Relaxed structures from a DFT study of Ga on Al's site at the intrinsic stacking fault on (111) in AlP (F-43m)

They can include metastable forms, forms that only their symmetry keeps from distorting, and reference structures, such as a clean host or a free molecule. Many lattices were held, and may come from another functional. Learned potentials proposed many of the starting structures, and made any amorphous part.

A periodic cell with the fault and a point defect at one site (95 Al, 1 Ga and 96 P atoms), relaxed in r2SCAN:
192
Lattice="11.6084 -6.7021 0 0 13.4042 0 0 0 25.2968" pbc="T T T"
P 5.804 -3.351 2.357
P 9.674 -3.35 2.357
P 0 0 2.357
P 3.87 0 2.357
P 7.739 0.001 2.357
P 1.935 3.352 2.357
P 5.804 3.351 2.357
P 9.674 3.352 2.357
P 0 6.703 2.357
P 3.87 6.702 2.357
P 7.739 6.703 2.357
P 1.935 10.053 2.357
Al 7.739 -4.468 3.146
Al 1.935 -1.117 3.146
Al 5.804 -1.117 3.146
Al 9.674 -1.116 3.146
Al 0 2.234 3.146
Al 3.869 2.234 3.146
Al 7.739 2.235 3.146
Al 1.935 5.586 3.146
Al 5.804 5.585 3.146
Al 9.674 5.586 3.146
Al 0 8.937 3.146
Al 3.87 8.936 3.146
P 7.739 -4.468 5.517
P 1.934 -1.117 5.516
P 5.804 -1.117 5.516
P 9.673 -1.117 5.517
P -0.001 2.234 5.516
P 3.869 2.234 5.516
P 7.739 2.234 5.517
P 1.934 5.585 5.517
P 5.804 5.585 5.517
P 9.673 5.585 5.516
P 0 8.936 5.517
P 3.869 8.936 5.517
Al 9.673 -5.585 6.306
Al 3.869 -2.234 6.306
Al 7.739 -2.234 6.306
Al 1.934 1.117 6.305
Al 5.804 1.117 6.306
Al 9.673 1.117 6.306
Al 0 4.468 6.306
Al 3.869 4.468 6.306
Al 7.739 4.468 6.306
Al 1.935 7.819 6.306
Al 5.804 7.819 6.306
Al 0 11.17 6.306
P 9.674 -5.586 8.676
P 3.869 -2.234 8.676
P 7.739 -2.234 8.676
P 1.934 1.116 8.675
P 5.803 1.116 8.675
P 9.673 1.117 8.676
P 0 4.467 8.676
P 3.868 4.467 8.676
P 7.738 4.467 8.676
P 1.934 7.819 8.676
P 5.804 7.819 8.676
P -0.001 11.17 8.676
Al 5.803 -3.351 9.471
Al 9.673 -3.352 9.471
Al 0.001 0 9.472
Al 3.867 0 9.471
Al 7.738 0 9.471
Al 1.934 3.348 9.471
Al 5.803 3.35 9.471
Al 9.673 3.351 9.471
Al 0 6.701 9.471
Al 3.869 6.701 9.47
Al 7.739 6.701 9.471
Al 1.934 10.053 9.471
P 9.673 -3.351 11.848
P 5.803 -3.35 11.848
P 0 0 11.849
P 3.867 0.001 11.848
P 7.738 0 11.848
P 1.934 3.348 11.848
P 5.804 3.35 11.848
P 9.674 3.352 11.848
P 0.001 6.699 11.848
P 3.869 6.699 11.847
P 7.74 6.701 11.848
P 1.935 10.052 11.848
Al 9.675 -5.585 12.642
Al 3.867 -2.233 12.642
Al 7.738 -2.234 12.641
Al 5.802 1.117 12.642
Al 9.674 1.116 12.641
Al 0 4.465 12.642
Al 3.868 4.464 12.642
Al 7.738 4.467 12.641
Al 1.935 7.818 12.642
Al 5.804 7.819 12.641
Al 0.002 11.171 12.642
Ga 1.934 1.116 12.65
P 9.673 -5.585 15.018
P 3.869 -2.234 15.018
P 7.739 -2.234 15.018
P 1.935 1.116 15.023
P 5.805 1.117 15.018
P 9.675 1.117 15.018
P 0 4.466 15.019
P 3.87 4.467 15.019
P 7.739 4.467 15.018
P 1.935 7.818 15.018
P 5.805 7.82 15.018
P 0.001 11.169 15.018
Al 5.804 -3.351 15.806
Al 9.673 -3.351 15.807
Al 3.87 0 15.805
Al 7.74 0 15.806
Al 1.935 3.351 15.805
Al 5.805 3.351 15.807
Al 9.674 3.351 15.806
Al 0.001 6.701 15.806
Al 3.87 6.702 15.806
Al 7.739 6.702 15.806
Al 11.607 6.701 15.806
Al 1.935 10.052 15.807
P 5.804 -3.351 18.176
P 9.674 -3.351 18.177
P 0.001 0 18.176
P 3.869 0 18.175
P 7.739 0 18.176
P 1.935 3.35 18.175
P 5.805 3.351 18.177
P 9.674 3.351 18.176
P 0 6.702 18.176
P 3.87 6.702 18.176
P 7.739 6.702 18.176
P 1.935 10.053 18.176
Al 7.739 -4.468 18.965
Al 1.935 -1.117 18.965
Al 5.804 -1.117 18.965
Al 9.674 -1.117 18.965
Al 0 2.234 18.965
Al 3.87 2.234 18.965
Al 7.74 2.234 18.965
Al 1.935 5.585 18.965
Al 5.805 5.585 18.965
Al 9.674 5.585 18.965
Al 0 8.936 18.965
Al 3.87 8.936 18.965
P 7.739 -4.468 21.335
P 1.935 -1.117 21.335
P 5.805 -1.117 21.335
P 9.674 -1.117 21.335
P 0.001 2.234 21.335
P 3.87 2.234 21.335
P 7.74 2.234 21.335
P 1.935 5.585 21.335
P 5.805 5.585 21.335
P 9.674 5.585 21.335
P 0.001 8.936 21.335
P 3.87 8.936 21.335
Al 9.674 -5.585 22.124
Al 3.87 -2.234 22.124
Al 7.739 -2.234 22.124
Al 1.935 1.117 22.124
Al 5.805 1.117 22.124
Al 9.674 1.117 22.124
Al 0.001 4.468 22.124
Al 3.87 4.468 22.124
Al 7.74 4.469 22.124
Al 1.935 7.819 22.124
Al 5.805 7.819 22.124
Al 0.001 11.17 22.124
P 9.674 -5.584 24.494
P 3.87 -2.234 24.494
P 7.74 -2.233 24.494
P 1.935 1.118 24.494
P 5.805 1.118 24.494
P 9.674 1.118 24.494
P 0.001 4.469 24.494
P 3.87 4.469 24.494
P 7.74 4.469 24.494
P 1.935 7.82 24.494
P 5.805 7.82 24.494
P 0.001 11.171 24.494
Al 5.805 -3.351 25.283
Al 9.674 -3.35 25.284
Al 0.001 0.001 25.283
Al 3.87 0 25.283
Al 7.74 0.001 25.283
Al 1.935 3.352 25.283
Al 5.805 3.352 25.283
Al 9.674 3.352 25.283
Al 0.001 6.703 25.283
Al 3.87 6.703 25.283
Al 7.74 6.703 25.284
Al 1.936 10.054 25.283

A periodic cell with the fault and a point defect at one site (95 Al, 1 Ga and 96 P atoms), relaxed in r2SCAN:
192
Lattice="11.6084 -6.7021 0 0 13.4042 0 0 0 25.2968" pbc="T T T"
P 5.805 -3.351 2.357
P 9.674 -3.351 2.357
P 0 0 2.357
P 3.87 0 2.357
P 7.739 0 2.357
P 1.935 3.351 2.357
P 5.804 3.351 2.358
P 9.674 3.351 2.357
P 0 6.702 2.358
P 3.87 6.702 2.357
P 7.739 6.702 2.357
P 1.935 10.053 2.357
Al 7.739 -4.468 3.147
Al 1.935 -1.117 3.146
Al 5.805 -1.117 3.146
Al 9.674 -1.117 3.146
Al 0.001 2.234 3.146
Al 3.869 2.234 3.147
Al 7.739 2.234 3.146
Al 1.935 5.585 3.147
Al 5.804 5.585 3.146
Al 9.674 5.585 3.146
Al 0 8.937 3.147
Al 3.87 8.936 3.146
P 7.74 -4.469 5.518
P 1.935 -1.117 5.516
P 5.805 -1.117 5.517
P 9.674 -1.117 5.517
P 0.001 2.234 5.517
P 3.869 2.234 5.518
P 7.739 2.234 5.517
P 1.934 5.585 5.517
P 5.804 5.585 5.517
P 9.674 5.585 5.517
P 0 8.936 5.518
P 3.869 8.936 5.516
Al 9.676 -5.586 6.306
Al 3.87 -2.234 6.306
Al 7.739 -2.234 6.306
Al 1.934 1.116 6.307
Al 5.804 1.117 6.306
Al 9.673 1.117 6.306
Al 0 4.468 6.306
Al 3.869 4.468 6.306
Al 7.739 4.468 6.306
Al 1.935 7.82 6.306
Al 5.804 7.819 6.306
Al 0.001 11.172 6.306
P 9.674 -5.586 8.675
P 3.87 -2.234 8.675
P 7.74 -2.236 8.676
P 1.935 1.117 8.676
P 5.803 1.117 8.676
P 9.674 1.118 8.676
P 0 4.468 8.676
P 3.868 4.467 8.676
P 7.739 4.468 8.675
P 1.934 7.82 8.676
P 5.806 7.819 8.676
P 0 11.169 8.675
Al 5.804 -3.351 9.471
Al 9.676 -3.353 9.472
Ga 0.001 -0.001 9.473
Al 3.868 -0.001 9.472
Al 7.739 -0.001 9.471
Al 1.933 3.35 9.472
Al 5.804 3.351 9.471
Al 9.674 3.353 9.472
Al 0 6.702 9.471
Al 3.869 6.702 9.471
Al 7.741 6.701 9.472
Al 1.935 10.055 9.472
P 5.804 -3.351 11.848
P 9.675 -3.351 11.848
P 3.87 0 11.848
P 7.739 -0.001 11.848
P 1.935 3.352 11.848
P 5.805 3.351 11.848
P 9.673 3.351 11.848
P 0 6.702 11.848
P 3.869 6.702 11.848
P 7.739 6.702 11.849
P 1.935 10.054 11.848
P 0 0 11.85
Al 9.674 -5.586 12.64
Al 3.869 -2.234 12.642
Al 7.739 -2.235 12.642
Al 1.935 1.117 12.641
Al 5.804 1.117 12.642
Al 9.673 1.117 12.642
Al 0 4.468 12.643
Al 3.87 4.468 12.642
Al 7.739 4.468 12.643
Al 1.934 7.819 12.642
Al 5.804 7.819 12.642
Al 0 11.17 12.64
P 9.674 -5.585 15.018
P 3.87 -2.234 15.019
P 7.739 -2.234 15.018
P 1.935 1.117 15.018
P 5.804 1.117 15.018
P 9.674 1.117 15.019
P 0 4.468 15.019
P 3.87 4.468 15.019
P 7.739 4.468 15.02
P 1.935 7.819 15.019
P 5.805 7.819 15.019
P 0 11.17 15.018
Al 5.805 -3.351 15.807
Al 9.674 -3.351 15.806
Al 0.001 0 15.806
Al 3.87 0 15.806
Al 7.739 0 15.806
Al 1.935 3.351 15.807
Al 5.804 3.351 15.807
Al 9.674 3.351 15.806
Al 0 6.702 15.807
Al 3.87 6.702 15.806
Al 7.739 6.702 15.806
Al 1.935 10.053 15.806
P 5.805 -3.351 18.176
P 9.674 -3.351 18.176
P 0.001 0 18.176
P 3.87 0 18.176
P 7.74 0 18.176
P 1.936 3.351 18.176
P 5.805 3.351 18.176
P 9.675 3.351 18.176
P 0.001 6.702 18.176
P 3.87 6.702 18.176
P 7.74 6.702 18.176
P 1.936 10.053 18.176
Al 7.74 -4.468 18.965
Al 1.936 -1.117 18.965
Al 5.805 -1.117 18.965
Al 9.674 -1.117 18.965
Al 0.001 2.234 18.965
Al 3.87 2.234 18.965
Al 7.74 2.234 18.965
Al 1.935 5.585 18.965
Al 5.805 5.585 18.965
Al 9.674 5.585 18.965
Al 0.001 8.936 18.965
Al 3.87 8.936 18.965
P 7.74 -4.469 21.335
P 1.936 -1.117 21.335
P 5.805 -1.117 21.335
P 9.674 -1.118 21.335
P 0.001 2.234 21.335
P 3.87 2.234 21.335
P 7.74 2.234 21.335
P 1.936 5.585 21.336
P 5.805 5.585 21.336
P 9.675 5.585 21.335
P 0.001 8.936 21.335
P 3.87 8.936 21.335
Al 9.674 -5.586 22.124
Al 3.87 -2.234 22.124
Al 7.74 -2.234 22.124
Al 1.936 1.117 22.124
Al 5.805 1.117 22.124
Al 9.674 1.117 22.124
Al 0.001 4.468 22.125
Al 3.87 4.468 22.124
Al 7.74 4.468 22.125
Al 1.936 7.819 22.124
Al 5.805 7.819 22.124
Al 0.001 11.17 22.124
P 9.674 -5.585 24.494
P 3.87 -2.234 24.495
P 7.739 -2.234 24.494
P 1.935 1.117 24.494
P 5.805 1.117 24.495
P 9.674 1.117 24.495
P 0 4.468 24.495
P 3.87 4.468 24.495
P 7.739 4.468 24.495
P 1.935 7.819 24.495
P 5.805 7.819 24.494
P 0 11.17 24.494
Al 5.805 -3.351 25.284
Al 9.674 -3.351 25.284
Al 0 0 25.283
Al 3.87 0 25.284
Al 7.739 0 25.283
Al 1.935 3.351 25.284
Al 5.804 3.351 25.284
Al 9.674 3.351 25.284
Al 0 6.702 25.284
Al 3.87 6.702 25.284
Al 7.739 6.702 25.284
Al 1.935 10.053 25.284

A periodic cell with the fault and a point defect at one site (95 Al, 1 Ga and 96 P atoms), relaxed in r2SCAN:
192
Lattice="11.6084 -6.7021 0 0 13.4042 0 0 0 25.2968" pbc="T T T"
P 5.805 -3.351 2.357
P 9.674 -3.351 2.357
P 0 0 2.357
P 3.87 0 2.357
P 7.739 0 2.357
P 1.935 3.351 2.357
P 5.804 3.351 2.357
P 9.674 3.351 2.357
P 0 6.702 2.357
P 3.87 6.702 2.357
P 7.739 6.702 2.357
P 1.935 10.053 2.357
Al 7.74 -4.468 3.146
Al 1.935 -1.117 3.147
Al 5.805 -1.117 3.146
Al 9.674 -1.117 3.146
Al 0 2.234 3.146
Al 3.87 2.234 3.146
Al 7.739 2.234 3.146
Al 1.935 5.585 3.146
Al 5.804 5.585 3.146
Al 9.674 5.585 3.146
Al 0 8.936 3.146
Al 3.87 8.936 3.146
P 7.74 -4.468 5.516
P 1.935 -1.117 5.517
P 5.805 -1.117 5.516
P 9.674 -1.117 5.516
P 0.001 2.234 5.517
P 3.87 2.234 5.517
P 7.739 2.234 5.516
P 1.935 5.585 5.516
P 5.804 5.585 5.516
P 9.674 5.585 5.517
P 0 8.937 5.517
P 3.87 8.936 5.516
Al 9.674 -5.585 6.306
Al 3.87 -2.234 6.306
Al 7.74 -2.234 6.305
Al 1.935 1.117 6.306
Al 5.805 1.117 6.306
Al 9.674 1.117 6.306
Al 0 4.468 6.306
Al 3.87 4.468 6.306
Al 7.739 4.468 6.305
Al 1.935 7.819 6.305
Al 5.805 7.819 6.305
Al 0 11.171 6.306
P 9.674 -5.585 8.676
P 3.87 -2.234 8.676
P 7.739 -2.234 8.675
P 1.935 1.117 8.676
P 5.805 1.117 8.675
P 9.674 1.117 8.675
P 0.001 4.468 8.675
P 3.87 4.468 8.676
P 7.739 4.468 8.675
P 1.935 7.819 8.675
P 5.805 7.819 8.675
P 0 11.171 8.676
Al 5.805 -3.351 9.471
Al 9.674 -3.351 9.471
Al 0 0 9.473
Al 3.87 0 9.471
Al 7.739 0 9.471
Al 1.935 3.351 9.471
Al 5.805 3.351 9.471
Al 9.674 3.351 9.471
Al 0.001 6.702 9.471
Al 3.87 6.702 9.471
Al 7.739 6.702 9.471
Al 1.935 10.053 9.471
P 5.805 -3.351 11.847
P 9.674 -3.351 11.848
P 3.869 0 11.848
P 7.74 0.001 11.848
P 1.935 3.351 11.848
P 5.805 3.351 11.848
P 9.675 3.352 11.848
P 0.001 6.703 11.848
P 3.871 6.703 11.848
P 7.74 6.702 11.847
P 1.935 10.054 11.848
P 0 0 11.85
Al 9.675 -5.585 12.643
Al 3.87 -2.234 12.641
Al 7.74 -2.234 12.641
Al 1.934 1.116 12.643
Al 5.804 1.117 12.641
Al 9.675 1.118 12.641
Al 0 4.469 12.642
Al 3.87 4.468 12.641
Al 7.74 4.468 12.641
Al 1.936 7.82 12.641
Al 5.806 7.82 12.641
Al 0.001 11.172 12.643
P 9.675 -5.585 15.019
P 3.87 -2.234 15.018
P 7.74 -2.235 15.018
P 1.931 1.115 15.02
P 5.802 1.117 15.018
P 9.675 1.119 15.018
P 0.001 4.469 15.019
P 3.868 4.466 15.018
P 7.739 4.468 15.018
P 1.935 7.821 15.018
P 5.806 7.819 15.018
P 0.001 11.173 15.02
Ga 11.607 -6.702 15.817
Al 5.805 -3.351 15.806
Al 9.676 -3.352 15.807
Al 3.867 -0.001 15.807
Al 7.739 0.001 15.805
Al 1.933 3.349 15.807
Al 5.805 3.351 15.806
Al 9.675 3.354 15.807
Al 0.001 6.703 15.806
Al 3.87 6.701 15.805
Al 7.741 6.701 15.807
Al 1.935 10.056 15.807
P 5.805 -3.352 18.176
P 9.674 -3.352 18.176
P 0 0 18.184
P 3.87 -0.001 18.177
P 7.74 -0.001 18.175
P 5.804 3.349 18.176
P 1.935 3.351 18.176
P 9.674 3.35 18.176
P 0.001 6.703 18.176
P 3.871 6.702 18.175
P 7.739 6.702 18.176
P 1.936 10.053 18.177
Al 7.74 -4.469 18.965
Al 1.936 -1.118 18.965
Al 5.805 -1.118 18.965
Al 9.675 -1.117 18.965
Al 0.001 2.236 18.966
Al 3.869 2.233 18.966
Al 7.739 2.233 18.965
Al 1.936 5.586 18.965
Al 5.805 5.584 18.965
Al 9.672 5.583 18.966
Al 0.001 8.937 18.965
Al 3.871 8.935 18.965
P 7.74 -4.469 21.335
P 1.935 -1.118 21.336
P 5.805 -1.118 21.335
P 9.674 -1.118 21.335
P 0 2.233 21.336
P 3.87 2.233 21.336
P 7.739 2.233 21.335
P 1.935 5.585 21.335
P 5.805 5.584 21.335
P 9.674 5.584 21.336
P 0.001 8.935 21.335
P 3.87 8.935 21.335
Al 9.674 -5.586 22.125
Al 3.87 -2.235 22.124
Al 7.74 -2.235 22.124
Al 1.935 1.116 22.124
Al 5.805 1.116 22.124
Al 9.674 1.116 22.124
Al 0.001 4.468 22.124
Al 3.87 4.467 22.124
Al 7.739 4.467 22.124
Al 1.935 7.819 22.124
Al 5.805 7.818 22.124
Al 0.001 11.169 22.124
P 9.674 -5.586 24.495
P 3.87 -2.235 24.494
P 7.739 -2.235 24.494
P 1.935 1.116 24.494
P 5.804 1.116 24.494
P 9.674 1.117 24.494
P 0 4.468 24.494
P 3.87 4.467 24.494
P 7.739 4.467 24.494
P 1.935 7.819 24.494
P 5.805 7.818 24.494
P 0 11.169 24.494
Al 5.805 -3.352 25.283
Al 9.674 -3.352 25.283
Al 0 -0.001 25.284
Al 3.87 -0.001 25.284
Al 7.739 -0.001 25.283
Al 1.935 3.35 25.284
Al 5.804 3.35 25.283
Al 9.674 3.351 25.284
Al 0 6.702 25.283
Al 3.87 6.702 25.283
Al 7.739 6.701 25.283
Al 1.935 10.053 25.284

A periodic cell with the fault and a point defect at one site (95 Al, 1 Ga and 96 P atoms), relaxed in r2SCAN:
192
Lattice="11.6084 -6.7021 0 0 13.4042 0 0 0 25.2968" pbc="T T T"
P 5.804 -3.351 2.357
P 9.674 -3.351 2.358
P 0 0.001 2.357
P 3.869 0 2.357
P 7.739 0 2.357
P 1.934 3.352 2.357
P 5.804 3.351 2.358
P 9.673 3.352 2.357
P 0 6.702 2.357
P 3.869 6.702 2.357
P 7.739 6.703 2.357
P 1.934 10.054 2.358
Al 7.739 -4.468 3.147
Al 1.934 -1.115 3.147
Al 5.804 -1.117 3.146
Al 9.673 -1.117 3.147
Al 0.002 2.234 3.148
Al 3.868 2.234 3.147
Al 7.739 2.234 3.146
Al 1.934 5.585 3.146
Al 5.804 5.586 3.146
Al 9.674 5.585 3.146
Al -0.001 8.936 3.146
Al 3.869 8.937 3.146
P 7.74 -4.469 5.517
P 1.936 -1.117 5.517
P 5.805 -1.117 5.516
P 9.675 -1.118 5.517
P 0.001 2.233 5.517
P 3.87 2.234 5.516
P 7.738 2.234 5.516
P 1.934 5.585 5.517
P 5.802 5.584 5.516
P 9.673 5.585 5.517
P 0 8.938 5.517
P 3.869 8.938 5.516
Al 9.675 -5.586 6.307
Al 3.871 -2.232 6.307
Al 7.739 -2.234 6.306
Ga 1.936 1.117 6.308
Al 5.803 1.116 6.307
Al 9.673 1.117 6.305
Al 0.002 4.466 6.307
Al 3.867 4.467 6.307
Al 7.738 4.468 6.306
Al 1.935 7.82 6.306
Al 5.803 7.819 6.306
Al 0.001 11.173 6.306
P 9.674 -5.586 8.676
P 3.869 -2.234 8.676
P 7.739 -2.235 8.676
P 1.935 1.117 8.678
P 5.804 1.117 8.676
P 9.674 1.116 8.675
P 0 4.468 8.676
P 3.87 4.468 8.676
P 7.739 4.468 8.676
P 1.935 7.819 8.676
P 5.804 7.819 8.676
P -0.001 11.17 8.675
Al 5.804 -3.351 9.471
Al 9.674 -3.351 9.471
Al 0 0 9.47
Al 3.87 0 9.47
Al 7.739 -0.001 9.471
Al 1.935 3.351 9.47
Al 5.804 3.351 9.471
Al 9.674 3.35 9.471
Al 0 6.702 9.471
Al 3.869 6.702 9.471
Al 7.739 6.702 9.471
Al 1.934 10.053 9.471
P 5.804 -3.351 11.848
P 9.674 -3.351 11.848
P 0 0 11.847
P 3.869 0 11.848
P 7.739 0 11.848
P 1.935 3.351 11.847
P 5.805 3.351 11.848
P 9.674 3.351 11.847
P 0 6.702 11.848
P 3.87 6.702 11.848
P 7.739 6.702 11.848
P 1.935 10.053 11.848
Al 9.674 -5.585 12.642
Al 3.869 -2.234 12.642
Al 7.739 -2.234 12.642
Al 1.935 1.117 12.642
Al 5.804 1.117 12.642
Al 9.674 1.117 12.642
Al 0 4.468 12.642
Al 3.87 4.468 12.642
Al 7.739 4.468 12.642
Al 1.935 7.819 12.642
Al 5.804 7.819 12.642
Al 0 11.17 12.642
P 9.674 -5.585 15.019
P 3.87 -2.234 15.019
P 7.739 -2.234 15.019
P 1.935 1.117 15.019
P 5.804 1.117 15.019
P 9.674 1.117 15.019
P 0 4.468 15.019
P 3.87 4.468 15.019
P 7.739 4.468 15.019
P 1.935 7.819 15.019
P 5.804 7.82 15.019
P 0 11.17 15.019
Al 5.804 -3.351 15.807
Al 9.674 -3.351 15.806
Al 0 0 15.806
Al 3.87 0 15.807
Al 7.739 0 15.806
Al 1.935 3.352 15.807
Al 5.804 3.351 15.806
Al 9.674 3.351 15.806
Al 0 6.703 15.806
Al 3.87 6.703 15.807
Al 7.739 6.702 15.807
Al 1.935 10.054 15.806
P 5.804 -3.35 18.176
P 9.674 -3.35 18.176
P 0 0.001 18.176
P 3.87 0.001 18.176
P 7.739 0.001 18.176
P 1.935 3.352 18.177
P 5.805 3.352 18.176
P 9.674 3.352 18.176
P 0 6.703 18.176
P 3.87 6.703 18.176
P 7.739 6.703 18.176
P 1.935 10.054 18.176
Al 7.739 -4.467 18.965
Al 1.935 -1.116 18.965
Al 5.805 -1.116 18.966
Al 9.674 -1.116 18.965
Al 0 2.235 18.965
Al 3.87 2.235 18.965
Al 7.739 2.235 18.965
Al 1.935 5.586 18.966
Al 5.805 5.586 18.965
Al 9.674 5.586 18.966
Al 0 8.937 18.965
Al 3.87 8.937 18.965
P 7.739 -4.467 21.335
P 1.935 -1.116 21.335
P 5.805 -1.116 21.336
P 9.674 -1.116 21.335
P 0 2.235 21.335
P 3.87 2.235 21.335
P 7.739 2.235 21.335
P 1.935 5.586 21.336
P 5.805 5.587 21.336
P 9.674 5.586 21.336
P 0 8.937 21.335
P 3.87 8.938 21.335
Al 9.674 -5.584 22.124
Al 3.87 -2.233 22.125
Al 7.739 -2.233 22.125
Al 1.935 1.118 22.124
Al 5.805 1.118 22.125
Al 9.674 1.118 22.124
Al 0.001 4.469 22.125
Al 3.87 4.469 22.124
Al 7.739 4.469 22.125
Al 1.935 7.821 22.125
Al 5.805 7.821 22.124
Al 0 11.171 22.124
P 9.674 -5.584 24.495
P 3.869 -2.233 24.495
P 7.739 -2.234 24.495
P 1.935 1.118 24.494
P 5.804 1.118 24.495
P 9.674 1.117 24.494
P 0 4.469 24.495
P 3.87 4.469 24.494
P 7.739 4.469 24.495
P 1.935 7.82 24.495
P 5.804 7.82 24.495
P 0 11.171 24.495
Al 5.804 -3.35 25.284
Al 9.674 -3.351 25.284
Al 0 0.001 25.283
Al 3.869 0.001 25.284
Al 7.739 0 25.284
Al 1.935 3.352 25.283
Al 5.804 3.351 25.284
Al 9.674 3.351 25.284
Al 0 6.703 25.284
Al 3.87 6.703 25.284
Al 7.739 6.703 25.284
Al 1.935 10.054 25.284

A periodic cell with the fault and a point defect at one site (95 Al, 1 Ga and 96 P atoms), relaxed in r2SCAN:
192
Lattice="11.6084 -6.7021 0 0 13.4042 0 0 0 25.2968" pbc="T T T"
P 5.804 -3.35 2.356
P 9.674 -3.351 2.357
P 0.001 0 2.356
P 3.869 0 2.357
P 7.739 0 2.356
P 1.935 3.35 2.357
P 5.805 3.351 2.357
P 9.675 3.351 2.356
P 0.001 6.702 2.356
P 3.87 6.702 2.356
P 7.739 6.703 2.356
P 1.935 10.053 2.357
Al 7.739 -4.468 3.146
Al 1.935 -1.117 3.146
Al 5.804 -1.117 3.146
Al 9.674 -1.117 3.146
Al 0 2.234 3.146
Al 3.87 2.234 3.146
Al 7.74 2.234 3.145
Al 1.936 5.585 3.146
Al 5.805 5.585 3.146
Al 9.674 5.585 3.145
Al 0.001 8.936 3.146
Al 3.87 8.936 3.146
P 7.739 -4.468 5.516
P 1.935 -1.117 5.517
P 5.805 -1.117 5.516
P 9.674 -1.117 5.516
P 0 2.234 5.517
P 3.87 2.234 5.517
P 7.74 2.234 5.516
P 1.935 5.585 5.516
P 5.805 5.585 5.516
P 9.674 5.585 5.516
P 0 8.936 5.516
P 3.87 8.936 5.516
Al 9.674 -5.585 6.305
Al 3.87 -2.234 6.306
Al 7.739 -2.234 6.305
Al 1.935 1.117 6.306
Al 5.805 1.117 6.305
Al 9.674 1.117 6.305
Al 0 4.468 6.305
Al 3.87 4.468 6.305
Al 7.739 4.468 6.305
Al 1.935 7.819 6.305
Al 5.805 7.819 6.305
Al 0 11.17 6.306
P 9.674 -5.585 8.675
P 3.87 -2.234 8.676
P 7.739 -2.234 8.675
P 1.935 1.117 8.676
P 5.805 1.117 8.675
P 9.674 1.117 8.675
P 0 4.468 8.675
P 3.87 4.468 8.675
P 7.739 4.468 8.675
P 1.935 7.819 8.675
P 5.805 7.819 8.675
P 0 11.17 8.675
Al 5.805 -3.351 9.471
Al 9.674 -3.351 9.471
Al 0 0 9.471
Al 3.87 0 9.471
Al 7.739 0 9.471
Al 1.935 3.351 9.471
Al 5.805 3.351 9.47
Al 9.674 3.351 9.471
Al 0 6.702 9.471
Al 3.87 6.702 9.471
Al 7.739 6.702 9.471
Al 1.935 10.053 9.471
P 5.804 -3.351 11.848
P 9.674 -3.351 11.847
P 0 0 11.848
P 3.87 0 11.848
P 7.739 0 11.848
P 1.935 3.351 11.848
P 5.804 3.351 11.847
P 9.674 3.351 11.848
P 0 6.702 11.848
P 3.87 6.702 11.848
P 7.739 6.702 11.847
P 1.935 10.053 11.848
Al 9.674 -5.585 12.642
Al 3.87 -2.234 12.642
Al 7.739 -2.234 12.642
Al 1.935 1.117 12.642
Al 5.804 1.117 12.642
Al 9.674 1.117 12.642
Al 0 4.468 12.642
Al 3.87 4.468 12.641
Al 7.739 4.468 12.642
Al 1.935 7.819 12.642
Al 5.804 7.819 12.641
Al 0 11.17 12.642
P 9.674 -5.585 15.019
P 3.87 -2.234 15.019
P 7.74 -2.234 15.019
P 1.935 1.117 15.019
P 5.804 1.117 15.019
P 9.674 1.117 15.019
P 0 4.468 15.019
P 3.87 4.468 15.018
P 7.739 4.468 15.019
P 1.935 7.819 15.019
P 5.805 7.819 15.018
P 0 11.17 15.019
Al 5.805 -3.351 15.806
Al 9.674 -3.352 15.807
Al 0.001 0 15.807
Al 3.87 0 15.807
Al 7.739 0 15.806
Al 1.935 3.351 15.806
Al 5.804 3.351 15.807
Al 9.674 3.351 15.806
Al 0 6.702 15.806
Al 3.87 6.702 15.806
Al 7.739 6.702 15.806
Al 1.935 10.053 15.807
P 5.805 -3.351 18.176
P 9.675 -3.351 18.177
P 0.001 0 18.177
P 3.87 0 18.177
P 7.74 0 18.176
P 1.935 3.351 18.176
P 5.804 3.35 18.178
P 9.674 3.351 18.176
P 0.001 6.703 18.176
P 3.87 6.703 18.176
P 7.739 6.702 18.176
P 1.936 10.055 18.178
Al 7.74 -4.468 18.965
Al 1.935 -1.115 18.967
Al 5.805 -1.117 18.965
Al 9.675 -1.117 18.965
Al 0.002 2.233 18.966
Al 3.868 2.233 18.967
Al 7.739 2.234 18.965
Al 1.935 5.585 18.965
Al 5.805 5.585 18.965
Al 9.674 5.585 18.965
Al 0.001 8.937 18.965
Al 3.87 8.936 18.965
P 7.741 -4.468 21.335
P 1.935 -1.117 21.336
P 5.806 -1.117 21.335
P 9.676 -1.118 21.335
P 0.001 2.234 21.335
P 3.87 2.234 21.336
P 7.738 2.234 21.335
P 1.936 5.586 21.335
P 5.804 5.585 21.335
P 9.674 5.586 21.335
P 0.001 8.937 21.335
P 3.87 8.938 21.335
Al 9.676 -5.586 22.125
Al 3.87 -2.231 22.125
Al 7.741 -2.234 22.124
Ga 1.936 1.117 22.128
Al 5.803 1.116 22.125
Al 9.674 1.117 22.124
Al 0.003 4.467 22.125
Al 3.869 4.468 22.125
Al 7.739 4.468 22.124
Al 1.936 7.82 22.124
Al 5.805 7.82 22.124
Al 0 11.172 22.125
P 9.675 -5.585 24.495
P 3.87 -2.233 24.494
P 7.74 -2.234 24.494
P 1.935 1.117 24.497
P 5.804 1.117 24.494
P 9.674 1.117 24.494
P 0.001 4.468 24.494
P 3.87 4.468 24.494
P 7.739 4.468 24.494
P 1.935 7.82 24.494
P 5.805 7.82 24.494
P 0.001 11.17 24.494
Al 5.805 -3.351 25.283
Al 9.674 -3.351 25.283
Al 0.001 0 25.282
Al 3.87 0 25.283
Al 7.739 0 25.283
Al 1.936 3.352 25.283
Al 5.805 3.351 25.283
Al 9.674 3.351 25.283
Al 0.001 6.702 25.283
Al 3.87 6.703 25.283
Al 7.74 6.702 25.283
Al 1.935 10.054 25.284
